Relaxed structures from a DFT study of the reaction N-H* + Zr(NMe2)4 → N-Zr(NMe2)3* + HNMe2 (first ligand exchange) on α-cristobalite SiO2(101) with 4.9 NH2 per nm²

They can include metastable forms and reference structures, such as a clean host or a free molecule. Learned potentials proposed many of the starting structures, and made any amorphous part.

A slab (C6H41N11O56Si32Zr), relaxed in r2SCAN+rVV10 with the first 40 atoms held:
147
Lattice="12.8567 0 0 -2.0524 12.6918 0 0 0 27.5" pbc="T T F"
H 7.08 2.814 6
H 3.353 5.987 6
H -0.375 9.16 6
H 8.755 12.333 6
H 1.73 0.184 6.474
H 10.859 3.357 6.474
H 7.132 6.53 6.474
H 3.405 9.703 6.474
O 5.86 1.102 7.332
O 2.133 4.275 7.332
O 11.262 7.448 7.332
O 7.535 10.621 7.332
Si 6.589 2.542 7.355
Si 2.862 5.715 7.355
Si -0.866 8.888 7.355
Si 8.264 12.061 7.355
Si 2.254 0.295 7.843
O 9.267 0.518 7.773
Si 11.383 3.467 7.843
O 5.539 3.691 7.773
Si 7.656 6.64 7.843
O 1.812 6.864 7.773
Si 3.929 9.813 7.843
O 10.941 10.037 7.773
O 0 2.816 7.898
O 9.129 5.989 7.898
O 5.402 9.162 7.898
O 1.675 12.335 7.898
Si 5.232 0.017 8.345
O 2.383 1.84 8.29
Si 1.505 3.19 8.345
O 11.512 5.013 8.29
Si 10.634 6.363 8.345
O 7.785 8.186 8.29
Si 6.907 9.536 8.345
O 4.058 11.358 8.29
O 7.806 2.577 8.414
O 4.078 5.75 8.414
O 0.351 8.923 8.414
O 9.481 12.096 8.414
Si 5.375 4.894 8.843
Si 10.776 11.238 8.843
Si 9.106 1.721 8.857
O 10.413 2.669 8.862
O 6.679 5.846 8.866
Si 1.649 8.065 8.854
O 2.952 9.02 8.866
O -0.772 12.188 8.866
O 5.252 0.629 9.842
O 1.554 3.814 9.834
O 10.666 7.034 9.806
O 6.947 10.144 9.839
O 5.14 4.315 10.329
O 10.542 10.654 10.328
O 8.93 1.171 10.369
O 1.46 7.491 10.356
O 9.375 5.229 11.168
Si 4.694 0.341 11.325
O 0.299 2.04 11.293
Si 0.972 3.508 11.303
Si 10.058 6.688 11.258
O 5.555 8.495 11.347
Si 6.372 9.893 11.323
O 1.889 11.601 11.338
O 3.647 1.498 11.748
O -0.117 4.643 11.674
O 8.995 7.833 11.672
O 5.376 11.107 11.693
Si 5.76 4.464 11.812
Si -1.706 10.776 11.817
Si 9.492 1.351 11.88
O 7.237 3.833 11.855
Si 2.014 7.607 11.872
O -0.229 10.13 11.864
O 10.965 0.699 12.019
O 3.492 6.977 12.002
O 9.61 2.893 12.337
Si 8.737 4.268 12.336
O 5.868 6.009 12.285
O 11.286 6.752 12.314
O -1.583 12.317 12.294
O 5.894 0.383 12.403
Si 12.504 1.025 12.379
O 2.167 3.584 12.399
Si 5.018 7.384 12.398
O 2.111 9.146 12.372
O 7.576 9.877 12.404
Si 1.261 10.522 12.37
Si -0.312 5.839 12.747
Si 3.471 2.711 12.804
O 4.777 3.666 12.822
O 1.004 6.781 12.842
Si 8.883 8.995 12.797
O 10.19 9.953 12.823
Si 5.171 12.248 12.829
O 8.508 0.54 12.88
N 8.742 5.047 13.824
N -0.231 1.764 13.92
H 7.903 5.627 13.878
N 1.342 11.186 13.948
N 5.261 8.008 13.964
H 5.109 8.998 14.13
H 0.823 12.047 14.082
H 0.707 1.776 14.31
H 12.189 4.114 14.259
N -0.709 5.134 14.273
N 3.164 2.029 14.352
N 8.784 8.282 14.351
N 4.94 11.545 14.364
H -1.149 8.175 14.516
H 11.968 1.459 14.625
H 7.854 7.982 14.625
H 3.887 1.397 14.677
H 1.119 10.552 14.705
H 3.983 11.446 14.675
H 4.976 7.465 14.765
H 2.988 2.7 15.09
H -0.17 5.469 15.063
H 9.188 8.818 15.107
H 5.551 11.802 15.122
H 8.76 2.76 15.425
Zr 9.847 5.646 15.543
C -0.96 8.173 15.592
H 0.128 8.05 15.743
H 10.156 1.761 15.836
H -1.214 9.181 15.969
C 9.533 2.605 16.179
H 7.244 4.313 16.203
N 11.134 7.143 16.249
N 10.319 3.803 16.363
H 6.106 5.649 16.39
N 8.146 6.161 16.636
C 7.053 5.226 16.77
H 12.112 2.793 16.852
H 6.972 7.895 16.967
H 9.05 2.277 17.115
C 11.436 3.573 17.245
H 8.709 8.071 17.29
H 12.029 4.482 17.379
C 7.868 7.378 17.357
C 11.308 7.164 17.685
H 6.876 4.941 17.82
H -0.505 6.971 17.987
H 11.022 8.133 18.124
H 11.119 3.239 18.247
H 10.683 6.4 18.163
H 7.677 7.189 18.426

A slab (C6H41N11O56Si32Zr), relaxed in r2SCAN+rVV10 with the first 40 atoms held:
147
Lattice="12.8567 0 0 -2.0524 12.6918 0 0 0 27.5" pbc="T T F"
H 7.08 2.814 6
H 3.353 5.987 6
H -0.375 9.16 6
H 8.755 12.333 6
H 1.73 0.184 6.474
H 10.859 3.357 6.474
H 7.132 6.53 6.474
H 3.405 9.703 6.474
O 5.86 1.102 7.332
O 2.133 4.275 7.332
O 11.262 7.448 7.332
O 7.535 10.621 7.332
Si 6.589 2.542 7.355
Si 2.862 5.715 7.355
Si -0.866 8.888 7.355
Si 8.264 12.061 7.355
Si 2.254 0.295 7.843
O 9.267 0.518 7.773
Si 11.383 3.467 7.843
O 5.539 3.691 7.773
Si 7.656 6.64 7.843
O 1.812 6.864 7.773
Si 3.929 9.813 7.843
O 10.941 10.037 7.773
O 0 2.816 7.898
O 9.129 5.989 7.898
O 5.402 9.162 7.898
O 1.675 12.335 7.898
Si 5.232 0.017 8.345
O 2.383 1.84 8.29
Si 1.505 3.19 8.345
O 11.512 5.013 8.29
Si 10.634 6.363 8.345
O 7.785 8.186 8.29
Si 6.907 9.536 8.345
O 4.058 11.358 8.29
O 7.806 2.577 8.414
O 4.078 5.75 8.414
O 0.351 8.923 8.414
O 9.481 12.096 8.414
Si 5.376 4.892 8.847
Si 1.65 8.066 8.849
Si 10.779 11.239 8.85
Si 9.101 1.721 8.851
O 10.413 2.665 8.864
O 6.68 5.846 8.866
O 2.953 9.021 8.865
O -0.773 12.193 8.866
O 5.273 0.645 9.828
O 1.532 3.799 9.842
O 10.674 7.028 9.811
O 6.949 10.147 9.838
O 5.153 4.313 10.337
O 1.466 7.488 10.348
O 8.867 1.172 10.352
O 10.581 10.676 10.352
O 9.426 5.201 11.176
Si 4.708 0.369 11.308
O 0.239 2.059 11.335
Si 0.976 3.496 11.322
Si 10.081 6.674 11.268
O 5.598 8.466 11.342
Si 6.385 9.88 11.323
O 1.9 11.631 11.324
O 3.665 1.537 11.696
O -0.09 4.645 11.729
O 9.004 7.802 11.688
O 5.37 11.075 11.705
Si 9.48 1.309 11.842
O 7.271 3.822 11.843
Si 5.786 4.441 11.819
O 10.949 0.637 11.859
Si 2.044 7.632 11.852
O -0.202 10.164 11.936
Si -1.689 10.781 11.854
O 3.514 6.982 11.977
O 9.641 2.844 12.333
Si 8.776 4.23 12.328
O 5.881 5.985 12.303
O 11.307 6.757 12.329
O 2.148 9.172 12.33
O 5.917 0.399 12.377
Si 12.441 0.996 12.369
O 2.182 3.554 12.397
Si 5.04 7.369 12.394
O 7.599 9.872 12.393
Si 1.31 10.558 12.382
O -1.607 12.317 12.375
Si 3.498 2.701 12.815
O 4.826 3.627 12.841
Si -0.271 5.873 12.762
O 1.034 6.826 12.836
Si 8.89 8.977 12.804
O 10.206 9.924 12.832
Si 5.169 12.234 12.824
O 8.524 0.506 12.875
N 8.789 4.996 13.823
H 7.968 5.6 13.875
N 1.486 11.223 13.943
N 12.471 1.658 13.958
N 5.269 7.999 13.96
H 5.115 8.989 14.119
H 1.263 12.206 14.073
H 11.671 2.237 14.197
N -0.616 5.215 14.324
N 3.245 2.032 14.364
H -0.355 4.237 14.413
N 8.765 8.268 14.357
N 4.919 11.543 14.362
H 7.829 7.967 14.61
H -1.217 8.189 14.619
H 3.948 11.414 14.622
H 12.593 0.979 14.698
H 2.315 2.124 14.748
H 1.155 10.686 14.732
H 4.954 7.462 14.755
H 3.949 2.164 15.072
H -0.187 5.72 15.093
H 9.154 8.798 15.124
H 5.463 11.883 15.139
H 8.82 2.609 15.374
Zr 9.888 5.531 15.556
C -1.043 8.162 15.697
H 10.174 1.589 15.873
H 0.049 8.1 15.863
H 7.27 4.161 16.117
H -1.36 9.139 16.104
C 9.572 2.47 16.153
N 10.398 3.652 16.281
H 6.144 5.513 16.266
N 11.106 7.066 16.308
N 8.173 5.986 16.642
C 7.059 5.064 16.692
H 12.151 2.612 16.855
H 6.988 7.706 16.973
H 9.057 2.214 17.093
C 11.497 3.435 17.193
H 12.12 4.329 17.28
H 8.712 7.884 17.346
C 7.873 7.187 17.381
H 6.817 4.763 17.724
C 11.288 7.024 17.742
H -0.517 6.864 18.031
H 11.156 3.172 18.208
H 10.699 6.209 18.185
H 10.958 7.955 18.231
H 7.651 6.977 18.439

A slab (C6H41N11O56Si32Zr), relaxed in r2SCAN+rVV10 with the first 40 atoms held:
147
Lattice="12.8567 0 0 -2.0524 12.6918 0 0 0 27.5" pbc="T T F"
H 7.08 2.814 6
H 3.353 5.987 6
H -0.375 9.16 6
H 8.755 12.333 6
H 1.73 0.184 6.474
H 10.859 3.357 6.474
H 7.132 6.53 6.474
H 3.405 9.703 6.474
O 5.86 1.102 7.332
O 2.133 4.275 7.332
O 11.262 7.448 7.332
O 7.535 10.621 7.332
Si 6.589 2.542 7.355
Si 2.862 5.715 7.355
Si -0.866 8.888 7.355
Si 8.264 12.061 7.355
Si 2.254 0.294 7.843
O 9.266 0.518 7.774
Si 11.383 3.467 7.843
O 5.539 3.691 7.774
Si 7.656 6.64 7.843
O 1.812 6.864 7.774
Si 3.929 9.813 7.843
O 10.942 10.037 7.774
O 0 2.816 7.898
O 9.129 5.989 7.898
O 5.402 9.162 7.898
O 1.675 12.335 7.898
Si 5.232 0.017 8.345
O 2.383 1.84 8.29
Si 1.505 3.19 8.345
O 11.512 5.013 8.29
Si 10.634 6.363 8.345
O 7.785 8.186 8.29
Si 6.907 9.536 8.345
O 4.058 11.358 8.29
O 7.806 2.577 8.414
O 4.078 5.75 8.414
O 0.351 8.923 8.414
O 9.48 12.096 8.414
Si 5.372 4.895 8.842
Si 10.777 11.238 8.843
Si 9.106 1.72 8.856
O 10.411 2.671 8.865
O 6.681 5.843 8.867
Si 1.649 8.065 8.853
O 2.953 9.02 8.865
O -0.774 12.19 8.867
O 5.254 0.646 9.835
O 1.572 3.809 9.83
O 10.666 6.996 9.832
O 6.953 10.151 9.834
O 5.108 4.327 10.327
O 10.551 10.643 10.323
O 8.93 1.157 10.363
O 1.455 7.499 10.353
Si 4.689 0.349 11.313
O 0.272 2.083 11.312
Si 0.981 3.537 11.3
O 9.356 5.272 11.286
Si 10.094 6.711 11.315
O 5.58 8.48 11.331
Si 6.366 9.894 11.31
O 1.879 11.612 11.297
O -0.074 4.704 11.64
O 9.058 7.88 11.727
O 5.345 11.093 11.663
O 3.643 1.499 11.755
O 7.219 3.833 11.788
Si 5.743 4.468 11.803
Si -1.699 10.786 11.811
Si 9.486 1.32 11.876
Si 2.016 7.624 11.866
O -0.225 10.131 11.88
O 10.967 0.689 12.019
O 3.494 6.983 11.975
O -1.559 12.338 12.245
O 9.581 2.864 12.339
Si 8.694 4.222 12.341
O 5.866 6.007 12.293
O 2.134 9.169 12.349
Si 1.274 10.539 12.348
O 5.888 0.38 12.395
Si 12.506 1.028 12.37
O 2.172 3.591 12.399
O 11.306 6.744 12.389
Si 5.016 7.386 12.384
O 7.557 9.91 12.4
Si 3.469 2.715 12.809
O 4.783 3.659 12.824
Si -0.27 5.824 12.799
Si 8.866 9.058 12.837
O 10.184 10.006 12.834
Si 5.153 12.224 12.811
O 8.505 0.497 12.869
O 1.012 6.831 12.854
N -0.227 1.71 13.942
N 8.57 4.825 13.916
N 5.226 8.031 13.95
N 1.386 11.233 13.913
H 8.055 5.685 14.045
H 0.88 12.103 14.036
H 5.059 9.026 14.079
H -0.545 4.046 14.174
H 0.729 1.742 14.29
N -0.508 5.063 14.295
N 4.902 11.506 14.336
N 3.146 2.052 14.363
N 8.607 8.527 14.427
H 12.042 1.274 14.642
H 9.335 4.768 14.581
H 7.671 8.204 14.64
H -0.429 8.466 14.558
H 3.887 1.467 14.731
H 4.846 7.516 14.731
H 1.167 10.618 14.685
H 3.943 11.451 14.651
H 9.319 8 14.916
H 2.911 2.738 15.071
H 5.539 11.696 15.092
H 11.187 9.548 15.193
C -0.868 8.856 15.48
H -0.098 9.439 16.011
H 9.363 2.847 16.106
Zr 11.8 5.764 16.159
H 0.743 3.404 16.326
N 11.506 7.78 16.321
H 11.098 2.958 16.426
H 7.952 4.866 16.56
C 10.116 3.326 16.749
N 10.057 4.771 16.658
H 8.752 6.377 17.01
C 8.791 5.291 17.128
H 2.157 4.001 17.206
C 1.065 3.862 17.268
H 10.028 8.86 17.386
N 0.383 5.116 17.488
C 10.93 8.258 17.562
H 9.957 2.972 17.779
H 0.876 3.136 18.074
H -1.216 8.878 18.129
H 8.622 5.061 18.192
H 10.641 7.419 18.208
C 0.811 5.757 18.709
H 1.889 5.979 18.694
H 0.284 6.703 18.856
H 0.623 5.128 19.593
